Relaxed point defects in SrCuSeF (P4/nmm)

Each is one defect in a periodic cell, named by the atoms that it adds and removes. Nearby atoms may have rearranged, and its site needn't be the most stable one. Unless it was free, the lattice is the bulk crystal's, which may come from another functional.

Sr in place of one F atom (Cu16F15Se16Sr17, charge +2, atomic moments summing to 0.3 μB), loosely relaxed in r2SCAN:
64
Lattice="-8.1001 -8.1001 0 8.1001 -8.1001 0 0 -8.1001 8.8463" pbc="T T T"
Cu 1.031 -12.749 0.026
Cu 3.028 -11.053 0.039
Cu -0.946 -10.994 0.034
Cu 1.018 -9.159 0.044
Cu 4.983 -9.053 0.026
Cu -1.024 -7.099 0.028
Cu 3.111 -7.075 0.037
Cu -2.944 -5.139 0.049
Cu 4.98 -5.127 0.024
Cu -0.947 -3.161 0.036
Cu 3.025 -3.105 0.042
Cu 1.034 -1.43 0.038
Cu -2.939 -9.045 0.055
Cu 1.028 -5.023 0.057
Se -1.062 -13.105 1.415
Se 7.037 -9.166 1.421
Se 3.074 -13.139 1.464
Se -5.027 -9.137 1.473
Se 3.025 -9.083 1.517
Se -0.984 -5.103 1.537
Se 3.032 -5.083 1.525
Sr 0.956 -15.185 1.609
Se -0.983 -9.075 1.552
Sr -3.042 -15.188 3.042
Sr -7.079 -11.201 3.043
Sr -3.023 -11.14 2.992
Sr 1.023 -11.077 3.043
Sr 5.075 -11.137 2.988
Sr 1.024 -7.087 3.036
Sr -2.997 -7.088 3.079
F -3.039 -13.159 4.43
F 5.078 -13.135 4.446
F -5.02 -11.2 4.423
F 7.071 -11.168 4.424
F -1.027 -11.111 4.428
F 3.08 -11.078 4.423
F -3.02 -9.14 4.448
F 5.06 -9.118 4.428
F -5.055 -15.189 4.461
F -1.033 -15.19 4.487
F -7.076 -13.186 4.478
F 1.025 -9.09 4.477
F -0.985 -7.089 4.484
F 1.037 -17.444 4.618
Sr 1.283 -15.19 4.558
F 1.036 -12.937 4.619
Sr -1.116 -17.327 5.914
Sr -5.06 -13.19 5.88
Sr 7.109 -13.168 5.877
Sr -1.117 -13.052 5.918
Sr -0.99 -9.109 5.878
Sr 3.04 -9.088 5.879
Sr 3.211 -17.463 6.007
Sr 3.21 -12.913 6.008
Se 4.961 -15.188 7.215
Se 1.019 -19.171 7.282
Se -2.94 -15.189 7.278
Se 1.015 -11.205 7.288
Se 1.042 -15.187 7.429
Se -3.008 -19.207 7.471
Se -7.08 -15.189 7.543
Se -3.009 -11.168 7.47
Cu 6.726 -15.184 8.746
Cu -4.723 -15.197 8.788

Sr in place of one Se atom (Cu16F16Se15Sr17, charge +2), relaxed in r2SCAN:
64
Lattice="-8.1001 -8.1001 0 8.1001 -8.1001 0 0 -8.1001 8.8463" pbc="T T T"
Cu -2.973 -13.261 0.041
Cu 1.014 -13.068 0.028
Cu -0.944 -11.215 0.036
Cu 2.956 -11.21 0.038
Cu -5.141 -11.083 0.039
Cu -4.967 -7.083 0.019
Cu 6.983 -7.087 0.01
Cu -0.942 -2.986 0.039
Cu -3.094 -9.028 0.082
Cu 5.129 -9.044 0.054
Cu -3.095 -5.171 0.054
Se -0.996 -9.113 1.435
Se 3.03 -9.116 1.432
Se -1 -5.08 1.428
Se 3.032 -5.073 1.427
Se -5.087 -9.095 1.547
Se 7.113 -9.096 1.548
Se -0.993 -13.187 1.553
Se 3.02 -13.184 1.553
Sr 1.018 -15.187 2.825
Sr -3.037 -11.14 2.898
Sr 5.065 -11.136 2.897
Sr -3.067 -15.189 3.017
Sr -7.084 -11.169 3.016
Sr 1.016 -11.105 3.02
Sr -3.006 -7.088 3.023
Sr 1.016 -7.088 2.96
F -7.088 -13.176 4.44
F -3.097 -13.145 4.392
F 5.118 -13.138 4.39
F -5.042 -11.194 4.392
F 7.071 -11.196 4.388
F -1.029 -11.078 4.391
F 3.061 -11.078 4.395
F -2.984 -9.134 4.389
F 1.012 -9.096 4.444
F 5.004 -9.128 4.392
F -0.998 -7.086 4.438
F 3.024 -7.085 4.437
F 1.012 -17.112 4.678
F -0.913 -15.186 4.679
F 2.936 -15.185 4.683
F 1.012 -13.258 4.685
Sr -1.26 -17.46 5.875
Sr 3.279 -17.455 5.879
Sr -5.098 -13.199 5.869
Sr 7.12 -13.198 5.867
Sr -1.261 -12.914 5.876
Sr 3.282 -12.92 5.881
Sr -0.98 -9.075 5.868
Sr 3.002 -9.073 5.87
Sr 1.004 -15.188 6.184
Se 1.006 -19.15 7.375
Se -2.938 -15.2 7.364
Se 4.961 -15.195 7.362
Se 1.009 -11.233 7.378
Se -3.038 -19.237 7.508
Se -7.09 -15.179 7.485
Se -3.043 -11.147 7.507
Cu 1.013 -16.961 8.733
Cu 2.747 -15.205 8.748
Cu 1.015 -13.447 8.74
Cu -0.724 -15.205 8.753
Cu 1.014 -9.201 8.845

Sr in place of one Se atom (Cu16F16Se15Sr17, charge +4), relaxed in r2SCAN:
64
Lattice="-8.1001 -8.1001 0 8.1001 -8.1001 0 0 -8.1001 8.8463" pbc="T T T"
Cu -2.839 -13.247 0.027
Cu 1.013 -13.155 0
Cu -3.23 -9.049 0.024
Cu 5.259 -9.047 0.02
Cu -3.236 -5.148 0.027
Cu 1.017 -9.573 0.117
Cu -1.475 -7.091 0.102
Cu 3.493 -7.09 0.102
Cu 1.013 -4.616 0.107
Se -0.988 -9.087 1.312
Se 3.021 -9.092 1.314
Se -0.993 -5.087 1.307
Se 3.017 -5.084 1.31
Se -0.951 -13.217 1.586
Se 2.976 -13.216 1.585
Se -5.122 -9.055 1.579
Se 7.148 -9.055 1.583
Sr -3.036 -11.137 2.822
Sr 5.064 -11.137 2.823
Sr 1.013 -7.085 2.89
Sr -3.043 -15.187 3.022
Sr -7.086 -11.146 3.013
Sr 1.015 -11.126 3.017
Sr -3.036 -7.086 3.028
Sr 1.017 -15.188 3.072
F -3.105 -13.132 4.313
F 5.125 -13.129 4.316
F -5.034 -11.199 4.312
F 7.064 -11.198 4.313
F -1.036 -11.077 4.314
F 3.065 -11.076 4.316
F -2.973 -9.145 4.313
F 1.011 -9.09 4.347
F 4.995 -9.141 4.315
F -0.994 -7.085 4.346
F 3.018 -7.085 4.346
F 1.011 -5.078 4.348
F 1.014 -17.02 4.932
F -0.837 -15.188 4.911
F 2.871 -15.188 4.902
F 1.013 -13.355 4.934
Sr -1.289 -17.481 5.808
Sr 3.313 -17.483 5.811
Sr -5.11 -13.208 5.771
Sr 7.131 -13.207 5.77
Sr -1.29 -12.896 5.807
Sr 3.312 -12.894 5.812
Sr -0.969 -9.065 5.768
Sr 2.99 -9.063 5.77
Sr 1.009 -15.189 6.656
Se 1.012 -19.256 7.24
Se -3.066 -15.192 7.235
Se 5.086 -15.191 7.236
Se 1.011 -11.117 7.242
Se -7.092 -15.186 7.385
Se -3.035 -19.245 7.512
Se -3.038 -11.143 7.511
Cu -0.939 -19.436 8.836
Cu 2.965 -19.437 8.834
Cu -5.14 -19.031 8.829
Cu -5.059 -15.178 8.819
Cu 7.079 -15.179 8.818
Cu -0.936 -10.932 8.832
Cu 1.013 -9.113 8.842

Sr in place of one Se atom (Cu16F16Se15Sr17, charge -2), loosely relaxed in r2SCAN:
64
Lattice="-8.1001 -8.1001 0 8.1001 -8.1001 0 0 -8.1001 8.8463" pbc="T T T"
Cu 1.015 -13.159 0.049
Cu -5.055 -7.096 0.022
Cu 7.081 -7.092 0.014
Cu -0.846 -11.055 0.067
Cu 2.874 -11.067 0.077
Cu -7.086 -9.128 0.056
Cu -2.977 -8.979 0.1
Cu 4.998 -8.986 0.099
Cu -2.969 -5.217 0.103
Cu 5.004 -5.202 0.105
Cu -0.86 -3.112 0.064
Cu 2.882 -3.102 0.067
Se -0.995 -13.173 1.542
Se 3.03 -13.177 1.544
Se -5.074 -9.102 1.55
Se 7.103 -9.104 1.544
Se -1.053 -9.168 1.603
Se 3.087 -9.179 1.608
Se -1.054 -5.004 1.605
Se 3.086 -4.995 1.603
Sr 1.015 -15.188 2.773
Sr 1.018 -7.086 2.768
Sr -3.046 -15.186 3.021
Sr -7.083 -11.158 3.048
Sr -3.032 -11.136 2.991
Sr 1.017 -11.116 3.049
Sr 5.068 -11.138 2.992
Sr -3.021 -7.088 3.035
F 1.009 -9.055 4.397
F -0.973 -7.087 4.387
F 3.004 -7.087 4.378
F 1.01 -5.115 4.399
F -3.064 -17.209 4.461
F -0.975 -15.185 4.53
F 3.01 -15.187 4.537
F -3.065 -13.162 4.459
F 5.086 -13.157 4.466
F -5.049 -11.165 4.47
F 7.083 -11.177 4.464
F -1.018 -11.097 4.463
F 3.05 -11.109 4.469
F -3.014 -9.116 4.467
F 1.012 -17.192 4.556
F 1.012 -13.18 4.56
Sr 2.995 -9.05 5.849
Sr -5.105 -13.224 5.852
Sr 7.13 -13.224 5.861
Sr -0.971 -9.05 5.86
Sr -1.217 -17.423 5.993
Sr 3.24 -17.416 6.013
Sr 1.018 -15.187 5.967
Sr -1.219 -12.95 5.992
Sr 3.241 -12.957 6.012
Se 1.017 -19.393 7.317
Se 1.015 -10.981 7.314
Se -7.087 -15.188 7.409
Se -3.145 -15.193 7.359
Se 5.159 -15.19 7.369
Se -3.034 -19.243 7.548
Se -3.04 -11.144 7.549
Cu -0.683 -15.184 8.233
Cu 0.989 -16.966 8.311
Cu 2.668 -15.177 8.291
Cu 0.981 -13.397 8.311

Sr in place of one Se atom (Cu16F16Se15Sr17, charge +1, atomic moments summing to 0.5 μB), relaxed in r2SCAN:
64
Lattice="-8.1001 -8.1001 0 8.1001 -8.1001 0 0 -8.1001 8.8463" pbc="T T T"
Cu 1.014 -13.067 0.03
Cu -5.019 -7.085 0.028
Cu 7.028 -7.081 0.028
Cu 1.015 -1.088 0.017
Cu -0.937 -11.2 0.055
Cu 2.958 -11.2 0.054
Cu -5.139 -11.081 0.051
Cu -3.09 -9.014 0.094
Cu 5.112 -9.019 0.088
Cu -3.086 -5.188 0.074
Cu 5.109 -5.183 0.064
Cu -0.94 -2.98 0.052
Se -1.011 -9.107 1.439
Se 3.041 -9.114 1.445
Se -1.015 -5.076 1.434
Se 3.044 -5.07 1.439
Se -0.989 -13.181 1.567
Se 3.013 -13.183 1.567
Se -5.091 -9.101 1.567
Se 7.118 -9.097 1.565
Sr 1.016 -15.189 2.823
Sr -3.035 -11.144 2.924
Sr 5.067 -11.14 2.923
Sr 1.014 -7.089 2.912
Sr -3.07 -15.191 3.02
Sr -7.086 -11.158 3.03
Sr 1.014 -11.123 3.034
Sr -3.003 -7.091 3.028
F -3.1 -13.152 4.41
F 5.122 -13.144 4.408
F -5.044 -11.177 4.417
F 7.074 -11.175 4.416
F -1.027 -11.108 4.419
F 3.058 -11.106 4.418
F -2.978 -9.136 4.407
F 1.01 -9.099 4.425
F 5.002 -9.13 4.41
F -0.98 -7.09 4.423
F 3.006 -7.09 4.42
F 1.01 -5.08 4.424
F -0.948 -15.189 4.639
F 2.98 -15.189 4.637
F 1.014 -17.126 4.659
F 1.014 -13.251 4.665
Sr -1.27 -17.421 5.924
Sr 3.292 -17.424 5.923
Sr -5.11 -13.199 5.864
Sr 7.131 -13.197 5.865
Sr -1.272 -12.961 5.926
Sr 3.293 -12.958 5.925
Sr -0.968 -9.083 5.864
Sr 2.99 -9.082 5.863
Sr 1.016 -15.191 6.132
Se 1.012 -19.146 7.381
Se -3.088 -15.199 7.354
Se 5.102 -15.201 7.35
Se 1.011 -11.225 7.383
Se -3.035 -19.245 7.518
Se -7.096 -15.18 7.475
Se -3.041 -11.145 7.519
Cu -0.759 -15.197 8.588
Cu 2.785 -15.197 8.602
Cu 1.013 -16.912 8.675
Cu 1.012 -13.457 8.67

Sr in place of one Se atom (Cu16F16Se15Sr17, charge -1, atomic moments summing to 0.6 μB), loosely relaxed in r2SCAN:
64
Lattice="-8.1001 -8.1001 0 8.1001 -8.1001 0 0 -8.1001 8.8463" pbc="T T T"
Cu -1.018 -15.193 0.023
Cu 1.019 -13.123 0.035
Cu -5.059 -7.096 0.028
Cu -0.884 -3.072 0.047
Cu 1.015 -1.061 0.033
Cu -0.88 -11.094 0.082
Cu 2.909 -11.113 0.086
Cu -3.012 -8.962 0.1
Cu 5.032 -8.969 0.098
Cu -2.995 -5.215 0.096
Cu 5.034 -5.199 0.095
Cu 2.912 -3.057 0.058
Se -0.988 -13.176 1.544
Se 3.027 -13.183 1.548
Se -1.032 -9.13 1.537
Se 3.067 -9.149 1.542
Se 7.111 -9.106 1.543
Se -1.028 -5.035 1.533
Se 3.067 -5.025 1.535
Se -5.079 -9.103 1.551
Sr 1.015 -15.189 2.786
Sr 1.02 -7.087 2.818
Sr -3.059 -15.188 3.017
Sr -7.082 -11.148 3.039
Sr -3.032 -11.137 2.96
Sr 1.019 -11.128 3.043
Sr 5.069 -11.139 2.96
Sr -3.009 -7.088 3.034
F -3.083 -13.155 4.435
F 5.106 -13.152 4.444
F -5.045 -11.157 4.447
F 7.08 -11.167 4.442
F -1.02 -11.108 4.442
F 3.055 -11.119 4.448
F -2.994 -9.123 4.445
F 1.011 -9.079 4.402
F 5.018 -9.12 4.437
F -0.965 -7.088 4.397
F 2.999 -7.087 4.391
F 1.012 -5.094 4.402
F 1.012 -17.167 4.583
F -0.979 -15.187 4.562
F 3.01 -15.187 4.567
F 1.013 -13.207 4.587
Sr 2.988 -9.072 5.85
Sr -5.112 -13.202 5.851
Sr 7.139 -13.203 5.859
Sr -0.964 -9.071 5.859
Sr -1.246 -17.409 5.97
Sr 3.267 -17.404 5.99
Sr 1.016 -15.188 6.019
Sr -1.248 -12.966 5.969
Sr 3.269 -12.972 5.989
Se 1.018 -19.288 7.349
Se -3.177 -15.187 7.339
Se 1.016 -11.086 7.336
Se -7.087 -15.188 7.419
Se 5.189 -15.186 7.35
Se -3.032 -19.235 7.541
Se -3.04 -11.139 7.543
Cu -0.783 -15.187 8.321
Cu 0.972 -16.906 8.422
Cu 2.758 -15.188 8.376
Cu 0.967 -13.47 8.415

Sr in place of one Cu atom (Cu15F16Se16Sr17, charge +1), loosely relaxed in r2SCAN:
64
Lattice="-8.1001 -8.1001 0 8.1001 -8.1001 0 0 -8.1001 8.8463" pbc="T T T"
Cu 0.875 -12.926 0.047
Cu -0.948 -7.073 0.034
Cu 7.024 -7.067 0.034
Cu 1.023 -5.091 0.025
Cu 5.059 -5.095 0.029
Cu 0.875 -1.21 0.039
Cu -2.9 -4.817 0.052
Se -1.022 -13.161 1.514
Se -0.985 -9.109 1.513
Se 3.043 -9.09 1.483
Se 7.067 -9.103 1.504
Se -0.997 -5.061 1.508
Se 3.039 -5.089 1.502
Se 3.04 -12.92 1.589
Se -5.059 -9.338 1.591
Sr -3.043 -15.19 2.994
Sr -7.098 -11.169 3.015
Sr -3.019 -11.168 3.015
Sr 1.004 -11.102 3.023
Sr 5.08 -11.102 3.022
Sr 1.024 -7.09 2.997
Sr 0.974 -15.188 3.077
Sr -2.991 -7.087 3.071
F -3.03 -17.205 4.423
F 1.02 -17.222 4.416
F -5.059 -15.194 4.431
F -1.011 -15.191 4.405
F 3.041 -15.187 4.395
F -3.028 -13.174 4.421
F 1.022 -13.155 4.421
F 5.053 -13.155 4.42
F -5.06 -11.139 4.43
F -1.009 -11.142 4.424
F 3.041 -11.139 4.436
F 7.091 -11.14 4.421
F -3.044 -9.12 4.418
F 1.007 -9.105 4.423
F -1.012 -7.09 4.409
F 1.002 -5.073 4.417
Sr -0.984 -17.226 5.824
Sr 3.038 -17.199 5.84
Sr -0.984 -13.159 5.83
Sr 3.038 -13.176 5.85
Sr 7.058 -13.155 5.831
Sr -5.066 -13.132 5.762
Sr 3.038 -9.152 5.777
Sr -1.038 -9.126 5.83
Se -7.306 -15.194 7.228
Se -2.824 -15.206 7.235
Se -3.042 -19.271 7.338
Se 1.014 -19.215 7.309
Se 1.031 -15.19 7.344
Se 5.045 -15.19 7.343
Se 1.015 -11.166 7.331
Se -3.039 -11.118 7.307
Cu -1.009 -19.225 8.821
Cu 3.037 -19.134 8.756
Cu -2.832 -17.367 8.813
Cu 1.032 -17.2 8.845
Cu 5.058 -17.203 8.836
Sr -5.055 -15.181 8.845
Cu 3.037 -15.177 8.825
Cu 3.035 -11.231 8.802
Cu -1.013 -11.118 8.82

Cu in place of one F atom (Cu17F15Se16Sr16, charge +2), loosely relaxed in r2SCAN:
64
Lattice="-8.1001 -8.1001 0 8.1001 -8.1001 0 0 -8.1001 8.8463" pbc="T T T"
Cu 3.015 -11.193 0.005
Cu -3.044 -9.092 0.009
Cu -3.041 -5.1 0.033
Cu 5.086 -5.11 0.005
Cu 1.039 -9.368 0.103
Cu -1.207 -7.077 0.051
Cu 3.311 -7.076 0.115
Cu 1.053 -4.804 0.102
Se -1.022 -13.143 1.444
Se 7.075 -9.136 1.436
Se 3.055 -13.204 1.488
Se -5.04 -9.081 1.487
Se -1.002 -9.134 1.479
Se 3.074 -9.148 1.49
Se -0.992 -5.037 1.485
Se 3.08 -5.019 1.495
Sr 0.926 -15.185 2.538
Sr -2.948 -7.088 2.899
Sr 1.053 -7.087 2.94
Sr -3.01 -15.189 3.012
Sr 1.042 -11.182 3.011
Sr 5.065 -11.153 2.989
Sr -7.059 -11.093 3.012
Sr -3.036 -11.121 2.99
F -0.987 -19.21 4.414
F -3.027 -17.216 4.423
F 1.21 -16.916 4.376
F -0.903 -15.188 4.434
F 1.21 -13.452 4.374
F -3.029 -13.16 4.421
F 4.985 -13.238 4.414
F -0.989 -11.166 4.412
F -5.06 -11.127 4.438
F 3.042 -11.149 4.436
F 1.015 -9.12 4.381
F -3.118 -9.035 4.418
F -0.985 -7.089 4.366
F 3.048 -7.089 4.395
F 1.016 -5.056 4.383
Cu 1.015 -15.182 5.526
Sr -5.085 -13.188 5.824
Sr 7.094 -13.182 5.801
Sr -1.007 -9.096 5.801
Sr 3.015 -9.089 5.824
Sr -1.092 -17.282 5.909
Sr -1.093 -13.093 5.907
Sr 3.115 -17.362 6.014
Sr 3.118 -13.015 6.01
Se 5.034 -15.187 7.239
Se 1.006 -19.259 7.285
Se -3.043 -15.188 7.298
Se 1.005 -11.113 7.282
Se -3.02 -19.222 7.392
Se -7.116 -15.188 7.386
Se -3.025 -11.172 7.395
Se 1.059 -15.186 7.735
Cu 1.048 -21.211 8.811
Cu -5.078 -19.179 8.837
Cu -0.971 -19.243 8.821
Cu 5.078 -17.179 8.836
Cu -5.039 -15.19 8.758
Cu 6.972 -15.188 8.774
Cu -0.976 -11.133 8.82
Cu 1.061 -9.169 8.811

Cu in place of one F atom (Cu17F15Se16Sr16, charge +1, atomic moments summing to 0.5 μB), loosely relaxed in r2SCAN:
64
Lattice="-8.1001 -8.1001 0 8.1001 -8.1001 0 0 -8.1001 8.8463" pbc="T T T"
Cu 3.044 -11.197 0.013
Cu -5.054 -11.073 0.005
Cu -3.089 -9.06 0.033
Cu 3.162 -7.092 0.018
Cu -3.082 -5.127 0.04
Cu 1.028 -9.295 0.061
Cu -1.275 -7.084 0.086
Cu 1.035 -4.882 0.063
Se -1.025 -13.146 1.437
Se 7.075 -9.134 1.431
Se 3.036 -13.187 1.532
Se -5.067 -9.082 1.527
Se -1.023 -9.111 1.501
Se 3.061 -9.132 1.47
Se -1.017 -5.058 1.499
Se 3.058 -5.048 1.472
Sr 0.91 -15.183 2.698
Sr -3.024 -15.187 2.983
Sr -7.075 -11.138 2.997
Sr -3.023 -11.147 2.966
Sr 1.024 -11.138 3
Sr 5.078 -11.125 2.967
Sr -3.043 -7.087 3.017
Sr 1.021 -7.085 2.954
F -3.016 -17.2 4.411
F 1.03 -17.207 4.417
F -0.953 -15.187 4.39
F -3.017 -13.173 4.41
F 1.031 -13.163 4.424
F 5.039 -13.165 4.42
F -5.039 -11.192 4.396
F -1.01 -11.142 4.418
F 3.063 -11.082 4.396
F 7.091 -11.134 4.417
F -3.062 -9.109 4.422
F 1.013 -9.101 4.404
F -1.01 -7.089 4.403
F 3.043 -7.089 4.383
F 1.014 -5.072 4.406
Cu 1.652 -15.187 5.437
Sr -5.061 -13.202 5.826
Sr 7.102 -13.169 5.833
Sr -0.997 -9.109 5.833
Sr 3.039 -9.076 5.827
Sr -1.018 -17.219 5.852
Sr -1.019 -13.157 5.852
Sr 3.146 -17.447 5.959
Sr 3.152 -12.923 5.963
Se 1.031 -19.275 7.325
Se -3.066 -15.187 7.296
Se 5.032 -15.191 7.258
Se 1.033 -11.105 7.317
Se -2.993 -19.191 7.4
Se -7.107 -15.188 7.371
Se -3.002 -11.196 7.396
Se 0.935 -15.185 7.615
Cu 1.053 -21.252 8.836
Cu -0.955 -19.203 8.845
Cu -7.042 -17.233 8.829
Cu 5.063 -17.188 8.81
Cu -5.058 -15.175 8.81
Cu 6.988 -15.188 8.775
Cu 5.062 -13.208 8.828
Cu -0.952 -11.167 8.818

Cu in place of one Se atom (Cu17F16Se15Sr16, charge +1), loosely relaxed in r2SCAN:
64
Lattice="-8.1001 -8.1001 0 8.1001 -8.1001 0 0 -8.1001 8.8463" pbc="T T T"
Cu -3.108 -9.11 0.011
Cu -1.097 -7.088 0.016
Cu 3.135 -7.093 0.021
Cu -3.108 -5.066 0.01
Cu 1.011 -4.991 0.02
Se -1.001 -9.113 1.422
Se 3.032 -9.122 1.418
Se -1.007 -5.074 1.431
Se 3.035 -5.068 1.425
Se -1.001 -13.174 1.505
Se 3.027 -13.17 1.514
Se -5.075 -9.103 1.511
Se 7.098 -9.105 1.504
Sr -3.017 -15.191 3.003
Sr 1.013 -15.189 3.008
Sr 1.012 -11.154 3
Sr -7.088 -11.122 3.002
Sr -3.034 -11.142 2.971
Sr 5.069 -11.138 2.97
Sr -3.054 -7.091 3.009
Sr 1.015 -7.09 2.952
F -3.044 -13.163 4.407
F 5.064 -13.158 4.405
F -5.057 -11.148 4.407
F -1.014 -11.137 4.408
F 3.044 -11.135 4.407
F 7.086 -11.146 4.408
F -3.036 -9.123 4.403
F 1.012 -9.112 4.401
F 5.057 -9.118 4.407
F -1.01 -7.091 4.399
F 3.036 -7.091 4.395
F 1.011 -5.067 4.4
F 1.012 -17.198 4.471
F -0.993 -15.19 4.472
F 3.017 -15.19 4.472
F 1.011 -13.178 4.471
Sr -5.065 -13.174 5.835
Sr 7.086 -13.171 5.833
Sr -1.014 -9.111 5.833
Sr 3.036 -9.108 5.835
Sr -1.039 -17.239 5.86
Sr 3.061 -17.239 5.858
Sr -1.039 -13.143 5.862
Sr 3.059 -13.144 5.861
Se 1.009 -19.231 7.334
Se -3.023 -15.186 7.339
Se 5.041 -15.191 7.326
Se -3.039 -11.141 7.349
Se -3.041 -19.238 7.352
Se -7.094 -15.186 7.364
Se 1.01 -11.155 7.352
Cu 1.018 -15.198 7.716
Cu -2.964 -21.275 8.839
Cu 1.02 -21.258 8.836
Cu -1.022 -19.315 8.819
Cu 3.039 -19.321 8.812
Cu -5.057 -19.162 8.829
Cu 1.013 -17.311 8.843
Cu 5.137 -17.215 8.842
Cu -5.059 -15.18 8.84
Cu 7.067 -15.183 8.832
Cu -1.025 -11.072 8.83
Cu 1.018 -9.115 8.835

Cu in place of one Se atom (Cu17F16Se15Sr16, charge -1), loosely relaxed in r2SCAN:
64
Lattice="-8.1001 -8.1001 0 8.1001 -8.1001 0 0 -8.1001 8.8463" pbc="T T T"
Cu -0.933 -15.184 0.03
Cu -2.98 -13.203 0.001
Cu 1.01 -13.233 0.038
Cu 3.092 -11.218 0.028
Cu 5.127 -9.178 0.042
Cu -3.101 -9.102 0.033
Cu -7.085 -9.028 0.039
Cu -5.155 -7.08 0.033
Cu -3.115 -5.02 0.044
Cu -1.052 -2.964 0.02
Se -0.938 -9.076 1.261
Se 2.964 -5.123 1.261
Se -1.008 -13.182 1.534
Se -5.078 -9.101 1.546
Se 3.008 -13.194 1.56
Se 3.174 -9.246 1.634
Se 7.116 -9.09 1.554
Se -1.141 -4.948 1.624
Sr 1.014 -7.094 2.803
Sr -3.04 -11.144 2.903
Sr -3.035 -15.205 2.99
Sr -7.099 -11.132 2.999
Sr 1.024 -11.149 2.99
Sr -3.036 -7.086 2.988
Sr 1.014 -15.196 3.06
Sr 5.069 -11.139 3.17
F 1.008 -9.089 4.347
F -0.982 -7.098 4.347
F 3.008 -7.087 4.346
F -3.072 -13.157 4.363
F -5.05 -11.168 4.368
F -1.024 -11.115 4.357
F -3.011 -9.133 4.362
F 1.012 -5.094 4.352
F -0.972 -19.197 4.526
F -2.994 -17.174 4.526
F 1.011 -17.205 4.499
F -1.01 -15.19 4.483
F 3.037 -15.196 4.482
F 1.011 -13.177 4.487
F 5.022 -13.208 4.518
F 3.002 -11.188 4.518
Sr -5.084 -13.183 5.805
Sr 7.108 -13.186 5.832
Sr -1.051 -13.125 5.839
Sr -0.994 -9.102 5.799
Sr 3.014 -9.097 5.825
Sr 3.076 -17.25 5.851
Sr -0.963 -17.154 6.038
Sr 2.983 -13.23 6.019
Se -7.095 -15.186 7.308
Se -3.033 -11.146 7.332
Se 1.048 -19.357 7.365
Se -3.048 -19.242 7.354
Se -3.183 -15.171 7.37
Se 5.206 -15.232 7.353
Se 0.982 -11.006 7.355
Cu 1.005 -15.194 7.694
Cu 1.429 -17.304 8.643
Cu 3.138 -15.564 8.599
Cu -1.113 -14.742 8.553
Cu 0.642 -13.059 8.64
Cu -1.019 -19.336 8.817
Cu -5.08 -19.143 8.835

Cu in place of one Se atom (Cu17F16Se15Sr16, charge -3, atomic moments summing to 0.9 μB), loosely relaxed in r2SCAN:
64
Lattice="-8.1001 -8.1001 0 8.1001 -8.1001 0 0 -8.1001 8.8463" pbc="T T T"
Cu -0.916 -15.205 0.038
Cu -1.078 -11.159 0.004
Cu 3.105 -11.124 0.025
Cu -3.077 -9.19 0.032
Cu 4.938 -9.075 0.038
Cu -5.161 -7.092 0.032
Cu 5.003 -5.064 0.004
Cu 0.977 -13.249 0.057
Cu -7.113 -8.978 0.066
Cu -3.127 -5.055 0.062
Se -1.044 -13.185 1.52
Se 2.99 -13.185 1.545
Se -1.089 -9.195 1.513
Se -5.095 -9.133 1.523
Se 7.062 -9.113 1.494
Se 3.062 -5.019 1.557
Se 3.117 -9.24 1.696
Se -1.187 -5.002 1.811
Sr 0.987 -7.099 2.774
Sr 0.983 -11.104 2.95
Sr -3.064 -15.214 2.967
Sr 0.978 -15.234 3.044
Sr -7.122 -11.16 2.98
Sr -3.047 -11.134 3.029
Sr -3.024 -7.129 2.981
Sr 5.063 -11.128 3.16
F 1.004 -13.129 4.32
F 0.997 -17.273 4.401
F -1.074 -15.22 4.379
F 3.062 -15.213 4.36
F -3.057 -13.185 4.435
F -1.008 -11.13 4.445
F 0.991 -9.079 4.382
F -0.988 -7.118 4.401
F 3 -7.079 4.381
F 1.018 -5.09 4.403
F -0.982 -19.198 4.541
F -3.014 -17.174 4.532
F 5.027 -13.208 4.516
F -5.087 -11.138 4.456
F 2.986 -11.15 4.493
F -3.046 -9.119 4.473
Sr -0.965 -13.218 5.785
Sr 7.105 -13.181 5.837
Sr 3.014 -9.082 5.836
Sr 2.99 -17.165 5.884
Sr -5.07 -13.17 5.852
Sr 2.955 -13.229 5.862
Sr -1.003 -9.111 5.865
Sr -0.931 -17.128 6.024
Se -3.05 -19.262 7.315
Se -7.082 -15.16 7.289
Cu 0.961 -15.205 7.319
Se 1.018 -19.338 7.446
Se -3.15 -15.202 7.445
Se 5.194 -15.193 7.383
Se -3.01 -11.141 7.378
Se 1.042 -10.954 7.383
Cu 2.99 -15.094 8.503
Cu -0.9 -14.462 8.53
Cu 1.225 -13.217 8.529
Cu 1.555 -17.093 8.587
Cu -0.928 -11.845 8.597
Cu 3.073 -11.185 8.823
